Relaxed structures from a DFT study of Al on Zr's site next to C on O's site in HfZrO4 (Pc)

They can include metastable forms and reference structures, such as a clean host or a free molecule. Learned potentials proposed many of the starting structures, and made any amorphous part.

A periodic cell (AlCHf24O95Zr23, charge +3), relaxed in HSE06:
144
Lattice="-5.2703 -10.0914 5.0721 -5.2277 5.0457 -10.1443 5.2845 -5.0457 -10.1443" pbc="T T T"
Zr -0.161 -1.199 -17.767
O -1.352 -4.857 -16.503
O -1.369 0.18 -16.477
O -0.7 -2.186 -15.948
Hf -2.404 -6.161 -15.266
Hf 0.214 -3.849 -15.279
Hf -2.426 -1.162 -15.207
O -1.204 -4.801 -13.992
O -3.765 -5.265 -13.94
O -3.797 -0.18 -13.946
O -1.169 0.182 -13.946
O -4.435 -7.918 -13.412
O -4.528 -2.88 -13.43
O -1.912 -2.143 -13.383
O 0.634 -3.022 -13.267
O -1.698 -7.345 -13.196
Zr -5.376 -6.235 -12.669
Al 0.057 -5.225 -12.739
Zr -2.774 -3.83 -12.68
Zr -0.128 -1.18 -12.652
Zr -2.758 1.171 -12.678
Zr -2.863 -9.078 -12.615
Zr 2.584 -3.831 -12.635
C -0.762 -6.972 -12.412
O -4.022 -10.307 -11.393
O -1.373 -9.945 -11.392
O -3.988 -5.224 -11.401
O 1.254 -5.127 -11.401
O 3.886 -4.878 -11.391
O -1.307 -4.787 -11.429
O -3.996 -0.183 -11.396
O -1.368 0.201 -11.411
O -0.796 -7.421 -11.196
O -3.34 -7.896 -10.869
O -5.948 -7.236 -10.862
O -3.322 -2.85 -10.859
O -5.943 -2.21 -10.861
O -3.339 2.195 -10.86
O 1.97 -2.818 -10.828
O -0.671 -2.134 -10.818
Hf 2.788 -6.206 -10.165
Hf -2.41 -11.288 -10.122
Hf 0.247 -9.015 -10.11
Hf -5.071 -8.917 -10.127
Hf -2.483 -6.165 -10.131
Hf -5.062 -3.877 -10.134
Hf 0.224 -3.8 -10.084
Hf -2.421 -1.161 -10.144
Hf -5.042 1.17 -10.118
O -3.811 -10.31 -8.869
O -1.164 -9.935 -8.868
O -3.799 -5.235 -8.878
O 1.443 -5.219 -8.872
O -6.442 -4.877 -8.883
O -1.186 -4.874 -8.887
O 4.061 -4.856 -8.884
O -3.802 -0.189 -8.867
O -6.432 0.164 -8.872
O -1.177 0.216 -8.869
O -1.855 -7.266 -8.469
O 0.732 -7.898 -8.399
O 3.343 -7.23 -8.386
O -1.912 -12.256 -8.331
O -4.52 -7.932 -8.342
O -7.172 -7.232 -8.338
O -4.553 -2.902 -8.301
O 0.732 -2.849 -8.293
O -7.162 -2.181 -8.304
O -1.912 -2.17 -8.33
O -4.544 2.156 -8.309
Zr -0.129 -11.285 -7.578
Zr -2.755 -8.913 -7.612
Zr 2.497 -8.892 -7.616
Zr -5.414 -6.273 -7.633
Zr -0.139 -6.223 -7.603
Zr -8.049 -3.871 -7.615
Zr 2.497 -3.855 -7.591
Zr -2.756 -3.838 -7.587
Zr -5.374 -1.187 -7.603
Zr -0.149 -1.158 -7.592
Zr -2.754 1.187 -7.604
O -6.654 -4.875 -6.362
O -4.004 -10.258 -6.333
O 1.27 -10.282 -6.334
O -1.369 -9.898 -6.332
O -4.028 -5.273 -6.347
O -9.288 -5.228 -6.332
O 1.225 -5.23 -6.333
O -1.413 -4.865 -6.323
O -4.018 -0.178 -6.341
O -1.397 0.193 -6.324
O -0.696 -12.284 -5.801
O -3.323 -7.877 -5.826
O 1.908 -7.894 -5.821
O -5.973 -7.224 -5.797
O -0.74 -7.231 -5.804
O -8.558 -2.854 -5.762
O 1.919 -2.861 -5.776
O -3.404 -2.85 -5.774
O -0.743 -2.191 -5.79
O -3.337 2.189 -5.76
O -5.962 -2.176 -5.722
Hf -5.14 -3.957 -5.233
Hf 0.196 -13.955 -5.062
Hf -5.051 -8.903 -5.08
Hf 0.184 -8.912 -5.083
Hf -7.707 -6.243 -5.077
Hf 0.184 -3.861 -5.075
Hf -2.467 -1.17 -5.073
Hf -2.43 -11.234 -5.049
Hf -2.445 -6.206 -5.043
O -3.816 -10.233 -3.796
O -1.174 -9.894 -3.797
O -9.132 -5.292 -3.806
O -3.872 -4.879 -3.771
O -1.167 -4.876 -3.785
O -6.468 -4.804 -3.813
O -3.833 -0.141 -3.806
O -1.198 0.161 -3.793
O -1.888 -12.263 -3.256
O -4.506 -7.816 -3.322
O -7.185 -7.186 -3.253
O 0.671 -2.875 -3.256
O -2.047 -2.183 -3.267
O -1.941 -7.176 -3.243
Zr -2.765 -8.899 -2.519
Zr -5.419 -6.217 -2.526
Zr -0.116 -6.241 -2.528
Zr -0.16 -1.193 -2.526
Zr -2.615 -3.893 -2.414
O -4.037 -10.275 -1.264
O -1.395 -9.912 -1.268
O -3.992 -5.264 -1.25
O -1.361 -4.906 -1.224
O -3.438 -2.834 -0.792
O -0.794 -2.253 -0.773
O -3.341 -7.934 -0.701
O -5.963 -7.247 -0.737
Hf -2.461 -11.264 -0.004
Hf -5.089 -8.937 0.006
Hf -2.434 -6.28 0.031
O -3.846 -10.284 1.268
O -3.834 -5.225 1.263
O -4.57 -7.92 1.814

A periodic cell (AlCHf24O95Zr23, net moment 1 μB), relaxed in HSE06:
144
Lattice="-5.2703 -10.0914 5.0721 -5.2277 5.0457 -10.1443 5.2845 -5.0457 -10.1443" pbc="T T T"
Zr -0.116 -1.212 -17.727
O -1.358 -4.869 -16.533
O -1.363 0.18 -16.468
O -0.68 -2.196 -15.927
Hf -2.372 -6.166 -15.247
Hf 0.207 -3.909 -15.152
Hf -2.405 -1.187 -15.203
O -1.306 -4.763 -14.031
O -3.791 -0.176 -13.957
O -1.16 0.195 -13.951
O -3.817 -5.29 -13.943
O -1.657 -7.432 -13.576
O -4.439 -7.905 -13.408
O -4.512 -2.898 -13.419
O 0.723 -2.837 -13.385
O -1.917 -2.136 -13.37
Zr -2.767 -8.982 -12.672
Zr -5.371 -6.224 -12.676
Zr -2.72 -3.905 -12.715
Zr 2.512 -3.856 -12.677
Zr -0.133 -1.171 -12.673
Zr -2.751 1.174 -12.685
Al -0.084 -6.194 -12.007
O -4.002 -10.27 -11.408
O -1.366 -9.895 -11.388
O -3.989 -5.234 -11.398
O 1.261 -5.229 -11.386
O -1.33 -4.95 -11.434
O 3.875 -4.861 -11.393
O -4.008 -0.2 -11.417
O -1.39 0.187 -11.398
O -3.289 -7.899 -10.886
O -5.933 -7.236 -10.867
O -3.29 -2.88 -10.862
O -5.937 -2.193 -10.889
O -3.337 2.184 -10.891
O 1.934 -2.852 -10.84
O -0.689 -2.186 -10.848
O -0.674 -7.189 -10.618
Hf -5.042 1.168 -10.154
Hf -2.432 -11.281 -10.133
Hf 0.205 -8.951 -10.105
Hf -5.048 -8.913 -10.138
Hf -2.465 -6.217 -10.087
Hf 2.837 -6.209 -10.138
Hf -5.04 -3.865 -10.147
Hf 0.214 -3.827 -10.101
Hf -2.431 -1.188 -10.143
O -3.803 -10.263 -8.876
O -1.18 -9.911 -8.854
O -3.816 -5.212 -8.853
O 1.453 -5.222 -8.867
O -6.416 -4.87 -8.876
O 4.089 -4.871 -8.865
O -1.194 -4.835 -8.865
O -3.804 -0.17 -8.897
O -6.446 0.186 -8.917
O -1.171 0.176 -8.868
O -1.898 -12.275 -8.352
O -4.53 -7.904 -8.352
O -4.524 -2.857 -8.362
O -7.171 -2.188 -8.409
O -4.543 2.178 -8.368
O 0.713 -7.931 -8.294
O -7.169 -7.228 -8.339
O -1.949 -7.191 -8.257
O 3.344 -7.222 -8.345
O 0.731 -2.857 -8.316
O -1.914 -2.167 -8.316
Zr -5.401 -1.167 -7.651
Zr -0.134 -11.281 -7.589
Zr -2.772 -8.907 -7.58
Zr 2.489 -8.903 -7.606
Zr -5.397 -6.231 -7.597
Zr -0.154 -6.226 -7.602
Zr 2.5 -3.871 -7.587
Zr -8.017 -3.835 -7.592
Zr -2.783 -3.846 -7.575
Zr -0.151 -1.174 -7.583
Zr -2.781 1.181 -7.59
O -4.046 -0.194 -6.352
O -4.025 -10.272 -6.323
O 1.247 -10.273 -6.332
O -1.391 -9.908 -6.32
O -4.028 -5.25 -6.317
O -9.297 -5.236 -6.327
O 1.229 -5.231 -6.336
O -6.68 -4.884 -6.332
O -1.404 -4.851 -6.318
O -1.4 0.2 -6.32
O -6.053 -2.225 -5.974
O -0.717 -12.283 -5.796
O -3.336 -7.901 -5.774
O 1.923 -7.908 -5.785
O -5.975 -7.252 -5.805
O -0.715 -7.218 -5.764
O 1.928 -2.854 -5.787
O -8.619 -2.84 -5.811
O -3.4 -2.842 -5.766
O -0.724 -2.19 -5.787
O -3.354 2.223 -5.833
Hf 0.198 -13.955 -5.067
Hf -2.44 -11.263 -5.054
Hf -5.074 -8.919 -5.062
Hf 0.184 -8.914 -5.076
Hf -7.703 -6.25 -5.067
Hf -2.464 -6.192 -5.057
Hf 0.184 -3.868 -5.079
Hf -5.166 -3.836 -5.112
Hf -2.479 -1.155 -5.066
O -3.693 -0.007 -3.887
O -3.819 -10.265 -3.792
O -1.197 -9.901 -3.799
O -9.085 -5.251 -3.803
O -3.826 -5.046 -3.782
O -6.458 -4.945 -3.813
O -1.174 -4.87 -3.801
O -1.135 0.144 -3.79
O -1.891 -12.281 -3.265
O -4.532 -7.874 -3.289
O -7.177 -7.249 -3.264
O 0.677 -2.868 -3.269
C -5.476 -2.425 -3.312
O -2.051 -2.178 -3.255
O -1.942 -7.194 -3.248
Zr -0.126 -6.253 -2.555
Zr -2.774 -8.907 -2.53
Zr -5.407 -6.231 -2.523
Zr -2.704 -3.893 -2.465
Zr -0.148 -1.182 -2.522
O -4.037 -10.276 -1.253
O -1.4 -9.909 -1.263
O -4.018 -5.238 -1.256
O -1.389 -4.874 -1.276
O -3.398 -2.835 -0.759
O -0.761 -2.222 -0.752
O -3.354 -7.91 -0.738
O -5.972 -7.229 -0.721
Hf -2.446 -11.26 0.012
Hf -5.082 -8.924 0.012
Hf -2.456 -6.243 -0.013
O -3.805 -10.257 1.277
O -3.833 -5.226 1.264
O -4.564 -7.905 1.801

A periodic cell (AlCHf24O95Zr23, charge -3), relaxed in HSE06:
144
Lattice="-5.2703 -10.0914 5.0721 -5.2277 5.0457 -10.1443 5.2845 -5.0457 -10.1443" pbc="T T T"
Zr -0.134 -1.196 -17.749
O -1.364 -4.883 -16.523
O -1.38 0.194 -16.468
O -0.682 -2.179 -15.938
Hf -2.349 -6.186 -15.154
Hf 0.22 -3.903 -15.207
Hf -2.405 -1.187 -15.215
O -1.241 -4.743 -14.013
O -3.788 -0.177 -13.961
O -3.816 -5.252 -13.929
O -1.162 0.185 -13.945
O 0.759 -2.785 -13.502
O -4.5 -7.905 -13.388
O -4.524 -2.88 -13.408
O -1.926 -2.14 -13.388
O -1.804 -7.17 -13.318
Zr -5.383 -6.223 -12.674
Zr -2.706 -3.904 -12.686
Zr -0.126 -1.213 -12.675
Zr -2.744 1.176 -12.69
Zr -2.739 -8.882 -12.649
Zr 2.418 -3.997 -12.627
Al -0.207 -6.51 -12.357
C 1.214 -5.375 -11.545
O -4.04 -10.252 -11.412
O -1.411 -9.963 -11.389
O -4.046 -5.231 -11.387
O -1.467 -4.956 -11.404
O 3.973 -4.812 -11.403
O -4.009 -0.181 -11.439
O -1.385 0.198 -11.399
O -3.349 -7.9 -10.861
O -5.948 -7.23 -10.859
O -3.331 -2.864 -10.855
O 1.908 -2.819 -10.86
O -5.949 -2.189 -10.874
O -0.719 -2.234 -10.929
O -3.325 2.203 -10.893
O -0.766 -7.357 -10.817
Hf 2.752 -6.171 -10.23
Hf 0.233 -3.997 -10.24
Hf -2.409 -1.2 -10.169
Hf -5.069 1.181 -10.185
Hf -2.445 -11.32 -10.101
Hf 0.199 -8.968 -10.109
Hf -5.063 -8.925 -10.144
Hf -2.453 -6.228 -10.125
Hf -5.056 -3.862 -10.143
O -3.8 -10.236 -8.884
O -3.809 -5.221 -8.856
O -6.415 -4.866 -8.863
O -1.184 -4.888 -8.88
O 4.072 -4.852 -8.874
O -3.812 -0.182 -8.94
O -6.441 0.184 -8.914
O -1.169 0.16 -8.894
O -1.184 -9.896 -8.849
O 1.449 -5.232 -8.841
O -7.158 -2.186 -8.365
O -4.542 2.19 -8.406
O -1.874 -12.251 -8.338
O -4.538 -7.897 -8.329
O 0.694 -7.936 -8.304
O -7.152 -7.218 -8.325
O -1.927 -7.215 -8.293
O 3.336 -7.225 -8.281
O -4.532 -2.869 -8.336
O 0.743 -2.868 -8.323
O -1.915 -2.176 -8.345
Zr -0.161 -11.299 -7.586
Zr -2.77 -8.91 -7.595
Zr 2.483 -8.904 -7.605
Zr -5.382 -6.213 -7.582
Zr -0.144 -6.229 -7.603
Zr -2.763 -3.859 -7.599
Zr 2.48 -3.866 -7.612
Zr -8.001 -3.846 -7.578
Zr -5.399 -1.168 -7.642
Zr -0.122 -1.211 -7.622
Zr -2.783 1.17 -7.639
O -4.031 -0.184 -6.44
O -1.39 0.2 -6.353
O -4.037 -10.261 -6.331
O 1.234 -10.27 -6.31
O -1.409 -9.906 -6.315
O -9.244 -5.238 -6.324
O -4.026 -5.211 -6.301
O 1.223 -5.231 -6.325
O -6.637 -4.851 -6.31
O -1.401 -4.863 -6.335
O -3.352 2.233 -5.912
O -3.34 -7.89 -5.778
O 1.916 -7.904 -5.782
O -5.96 -7.23 -5.791
O -0.711 -7.231 -5.772
O -8.562 -2.85 -5.756
O -3.331 -2.851 -5.787
O 1.94 -2.864 -5.776
O -5.955 -2.183 -5.809
O -0.68 -2.206 -5.84
O -0.686 -12.255 -5.744
Hf 0.204 -13.967 -5.064
Hf -2.45 -11.283 -5.066
Hf -5.074 -8.915 -5.07
Hf 0.188 -8.924 -5.064
Hf -7.695 -6.211 -5.067
Hf -2.447 -6.201 -5.055
Hf 0.188 -3.871 -5.072
Hf -2.419 -1.154 -5.094
Hf -5.058 -3.806 -5
O -3.673 -0.003 -4.049
O -3.817 -10.264 -3.806
O -1.2 -9.895 -3.788
O -9.062 -5.211 -3.8
O -3.812 -5.186 -3.777
O -6.447 -4.857 -3.786
O -1.175 -4.88 -3.82
O -1.109 0.112 -3.823
O -1.919 -12.257 -3.251
O -4.551 -7.911 -3.261
O -7.165 -7.238 -3.296
O -1.937 -7.22 -3.255
O 0.727 -2.865 -3.285
O -1.895 -2.203 -3.321
O -4.583 -2.816 -3.173
Zr -0.148 -6.235 -2.551
Zr -2.782 -8.912 -2.527
Zr -5.425 -6.233 -2.518
Zr -2.813 -3.788 -2.492
Zr -0.131 -1.18 -2.526
O -4.036 -10.287 -1.256
O -1.412 -4.881 -1.289
O -1.42 -9.903 -1.248
O -4.053 -5.276 -1.247
O -0.757 -2.214 -0.791
O -3.339 -7.914 -0.717
O -5.968 -7.256 -0.715
O -3.318 -2.975 -0.619
Hf -2.447 -11.271 0.013
Hf -5.077 -8.93 0.016
Hf -2.462 -6.213 -0.017
O -3.786 -10.26 1.279
O -3.84 -5.265 1.287
O -4.55 -7.931 1.835

A periodic cell (AlCHf24O95Zr23, charge +3), relaxed in DD-r2SCAN (20.5% exact exchange):
144
Lattice="-5.2573 -10.0683 5.0593 -5.2122 5.0342 -10.1186 5.2723 -5.0342 -10.1186" pbc="T T T"
Zr -0.157 -1.194 -17.721
O -1.339 -4.842 -16.459
O -1.355 0.185 -16.435
O -0.691 -2.176 -15.893
Hf -2.394 -6.148 -15.222
Hf 0.215 -3.843 -15.242
Hf -2.417 -1.156 -15.168
O -1.201 -4.788 -13.956
O -3.759 -5.258 -13.906
O -3.792 -0.186 -13.913
O -1.171 0.189 -13.913
O -4.433 -7.907 -13.369
O -4.523 -2.883 -13.384
O -1.912 -2.129 -13.339
O -1.709 -7.307 -13.156
O 0.623 -3.031 -13.215
Al 0.062 -5.201 -12.709
Zr -2.849 -9.054 -12.587
Zr -5.36 -6.218 -12.637
Zr -2.765 -3.822 -12.647
Zr 2.583 -3.822 -12.605
Zr -0.125 -1.177 -12.62
Zr -2.747 1.169 -12.647
C -0.758 -6.95 -12.382
O -4.001 -10.286 -11.364
O -1.36 -9.914 -11.363
O -3.969 -5.213 -11.372
O 1.258 -5.12 -11.376
O 3.886 -4.862 -11.362
O -1.291 -4.773 -11.403
O -3.977 -0.184 -11.367
O -1.355 0.204 -11.382
O -0.794 -7.395 -11.166
O -3.327 -7.881 -10.831
O -5.927 -7.214 -10.821
O -3.307 -2.847 -10.818
O 1.97 -2.817 -10.786
O -5.922 -2.198 -10.818
O -0.664 -2.124 -10.776
O -3.325 2.188 -10.818
Hf -2.404 -11.257 -10.098
Hf 0.243 -8.992 -10.085
Hf -5.057 -8.899 -10.101
Hf -2.474 -6.15 -10.109
Hf 2.781 -6.187 -10.141
Hf -5.048 -3.869 -10.107
Hf 0.225 -3.794 -10.059
Hf -2.414 -1.155 -10.117
Hf -5.028 1.167 -10.092
O -3.809 -10.294 -8.85
O -3.795 -5.232 -8.859
O 1.433 -5.213 -8.853
O -6.431 -4.856 -8.863
O -1.189 -4.855 -8.868
O 4.045 -4.837 -8.864
O -6.422 0.174 -8.852
O -1.18 0.225 -8.85
O -1.168 -9.904 -8.848
O -3.799 -0.194 -8.848
O 0.724 -7.889 -8.367
O -1.853 -7.241 -8.442
O 3.327 -7.201 -8.354
O -1.916 -12.214 -8.3
O -4.515 -7.924 -8.31
O -7.159 -7.203 -8.306
O -4.549 -2.906 -8.269
O 0.721 -2.854 -8.261
O -7.151 -2.163 -8.272
O -1.915 -2.151 -8.298
O -4.538 2.144 -8.278
Zr -0.126 -11.255 -7.559
Zr -2.745 -8.894 -7.593
Zr 2.492 -8.873 -7.597
Zr -5.396 -6.255 -7.614
Zr -0.137 -6.206 -7.582
Zr -8.024 -3.863 -7.596
Zr -2.746 -3.831 -7.57
Zr 2.492 -3.846 -7.573
Zr -5.358 -1.181 -7.585
Zr -0.146 -1.153 -7.574
Zr -2.744 1.186 -7.586
O 1.274 -10.26 -6.317
O -3.985 -10.239 -6.316
O -1.358 -9.871 -6.316
O -4.009 -5.261 -6.328
O -9.255 -5.219 -6.316
O 1.231 -5.219 -6.316
O -6.628 -4.859 -6.346
O -1.401 -4.85 -6.307
O -3.999 -0.179 -6.326
O -1.385 0.198 -6.308
O -0.691 -12.251 -5.774
O -3.31 -7.86 -5.798
O 1.907 -7.878 -5.792
O -5.953 -7.201 -5.768
O -0.735 -7.21 -5.776
O -0.735 -2.18 -5.762
O -8.531 -2.851 -5.733
O 1.918 -2.857 -5.749
O -3.389 -2.844 -5.749
O -5.941 -2.166 -5.697
O -3.325 2.18 -5.732
Hf -5.124 -3.944 -5.219
Hf 0.195 -13.924 -5.05
Hf -5.038 -8.884 -5.068
Hf 0.184 -8.892 -5.069
Hf -7.687 -6.223 -5.066
Hf 0.184 -3.853 -5.062
Hf -2.461 -1.163 -5.061
Hf -2.424 -11.205 -5.037
Hf -2.439 -6.187 -5.028
O -3.814 -10.217 -3.79
O -1.179 -9.863 -3.79
O -9.112 -5.282 -3.8
O -3.866 -4.876 -3.761
O -1.171 -4.856 -3.778
O -6.455 -4.778 -3.805
O -3.827 -0.142 -3.802
O -1.201 0.17 -3.787
O -4.502 -7.81 -3.303
O -1.893 -12.222 -3.236
O -7.174 -7.153 -3.233
O -1.946 -7.146 -3.222
O 0.663 -2.879 -3.238
O -2.046 -2.164 -3.249
Zr -2.757 -8.879 -2.514
Zr -5.401 -6.197 -2.521
Zr -0.116 -6.224 -2.522
Zr -0.158 -1.187 -2.522
Zr -2.609 -3.88 -2.408
O -4.019 -10.252 -1.261
O -1.384 -9.883 -1.263
O -3.976 -5.251 -1.246
O -1.353 -4.889 -1.221
O -3.431 -2.827 -0.778
O -0.791 -2.244 -0.761
O -3.329 -7.917 -0.686
O -5.945 -7.224 -0.722
Hf -2.455 -11.235 -0.004
Hf -5.076 -8.916 0.005
Hf -2.43 -6.26 0.031
O -3.844 -10.266 1.261
O -3.834 -5.219 1.257
O -4.569 -7.911 1.821

A periodic cell (AlCHf24O95Zr23, net moment 1 μB), relaxed in DD-r2SCAN (20.5% exact exchange):
144
Lattice="-5.2573 -10.0683 5.0593 -5.2122 5.0342 -10.1186 5.2723 -5.0342 -10.1186" pbc="T T T"
Zr -0.111 -1.207 -17.679
O -1.344 -4.854 -16.484
O -1.35 0.185 -16.424
O -0.674 -2.186 -15.871
Hf -2.361 -6.154 -15.201
Hf -2.399 -1.181 -15.163
Hf 0.208 -3.902 -15.112
O -1.299 -4.752 -13.99
O -3.807 -5.284 -13.907
O -3.789 -0.183 -13.923
O -1.164 0.201 -13.917
O -1.646 -7.404 -13.526
O -4.433 -7.894 -13.363
O -4.507 -2.903 -13.37
O 0.714 -2.841 -13.338
O -1.919 -2.122 -13.326
Zr -2.709 -3.894 -12.677
Zr -2.743 1.171 -12.651
Zr -2.755 -8.959 -12.64
Zr -5.354 -6.208 -12.64
Zr 2.506 -3.85 -12.643
Zr -0.13 -1.167 -12.639
Al -0.083 -6.178 -11.97
O -3.983 -10.249 -11.375
O -1.354 -9.866 -11.357
O -3.971 -5.224 -11.366
O 1.262 -5.222 -11.356
O -1.318 -4.936 -11.402
O 3.873 -4.847 -11.36
O -3.989 -0.203 -11.385
O -1.378 0.191 -11.367
O -3.277 -7.883 -10.844
O -5.914 -7.214 -10.824
O -3.277 -2.877 -10.818
O 1.933 -2.851 -10.796
O -5.918 -2.181 -10.845
O -0.684 -2.177 -10.807
O -3.324 2.175 -10.849
O -0.666 -7.166 -10.582
Hf -2.426 -11.252 -10.106
Hf -5.035 -8.894 -10.111
Hf 0.204 -8.931 -10.076
Hf -2.46 -6.199 -10.059
Hf 2.831 -6.193 -10.109
Hf -5.029 -3.858 -10.119
Hf 0.212 -3.821 -10.075
Hf -2.425 -1.181 -10.115
Hf -5.03 1.164 -10.127
O -3.801 -10.246 -8.854
O -6.407 -4.85 -8.853
O -3.802 -0.177 -8.876
O -6.437 0.196 -8.894
O -1.186 -9.881 -8.832
O -3.814 -5.208 -8.831
O 1.44 -5.217 -8.846
O 4.072 -4.852 -8.842
O -1.199 -4.816 -8.844
O -1.176 0.184 -8.846
O -7.16 -2.171 -8.377
O -1.901 -12.236 -8.319
O -4.526 -7.898 -8.317
O 0.703 -7.924 -8.258
O -7.157 -7.201 -8.306
O 3.327 -7.194 -8.309
O -4.52 -2.861 -8.329
O 0.72 -2.862 -8.282
O -1.917 -2.151 -8.282
O -4.539 2.163 -8.336
O -1.95 -7.165 -8.226
Zr -0.133 -11.253 -7.567
Zr -2.763 -8.888 -7.559
Zr 2.485 -8.885 -7.583
Zr -5.383 -6.216 -7.576
Zr -0.152 -6.21 -7.581
Zr 2.494 -3.862 -7.567
Zr -7.994 -3.828 -7.57
Zr -2.775 -3.838 -7.555
Zr -5.387 -1.163 -7.631
Zr -0.15 -1.17 -7.561
Zr -2.773 1.176 -7.569
O -4.006 -10.253 -6.304
O 1.252 -10.254 -6.313
O -1.38 -9.882 -6.301
O -9.266 -5.227 -6.308
O -4.011 -5.241 -6.298
O 1.234 -5.223 -6.317
O -6.656 -4.872 -6.313
O -1.393 -4.837 -6.3
O -4.027 -0.198 -6.334
O -1.389 0.204 -6.3
O -6.034 -2.221 -5.95
O -0.712 -12.251 -5.766
O 1.921 -7.893 -5.755
O -5.956 -7.233 -5.775
O 1.925 -2.851 -5.758
O -8.591 -2.838 -5.779
O -0.718 -2.181 -5.757
O -3.344 2.215 -5.805
O -3.324 -7.887 -5.744
O -0.71 -7.198 -5.733
O -3.385 -2.84 -5.737
Hf 0.197 -13.925 -5.052
Hf 0.184 -8.896 -5.06
Hf -7.685 -6.233 -5.053
Hf 0.183 -3.861 -5.064
Hf -5.151 -3.829 -5.096
Hf -2.473 -1.15 -5.05
Hf -2.434 -11.235 -5.04
Hf -5.062 -8.901 -5.048
Hf -2.458 -6.177 -5.042
O -3.689 -0.013 -3.876
O -3.818 -10.25 -3.782
O -1.201 -9.872 -3.79
O -9.068 -5.244 -3.793
O -3.824 -5.045 -3.772
O -6.448 -4.925 -3.804
O -1.181 -4.85 -3.792
O -1.14 0.153 -3.78
O -4.529 -7.869 -3.268
C -5.44 -2.424 -3.292
O -1.895 -12.241 -3.243
O -7.167 -7.22 -3.242
O -1.946 -7.166 -3.226
O 0.668 -2.872 -3.248
O -2.049 -2.161 -3.233
Zr -2.768 -8.888 -2.522
Zr -5.393 -6.215 -2.516
Zr -0.127 -6.237 -2.547
Zr -2.701 -3.881 -2.459
Zr -0.148 -1.177 -2.515
O -1.391 -9.882 -1.256
O -4.004 -5.226 -1.251
O -1.382 -4.858 -1.271
O -4.02 -10.255 -1.246
O -3.344 -7.894 -0.722
O -5.954 -7.207 -0.704
O -3.384 -2.834 -0.737
O -0.756 -2.212 -0.735
Hf -2.443 -11.231 0.014
Hf -5.071 -8.904 0.015
Hf -2.452 -6.225 -0.012
O -3.805 -10.24 1.274
O -3.833 -5.222 1.261
O -4.561 -7.897 1.81
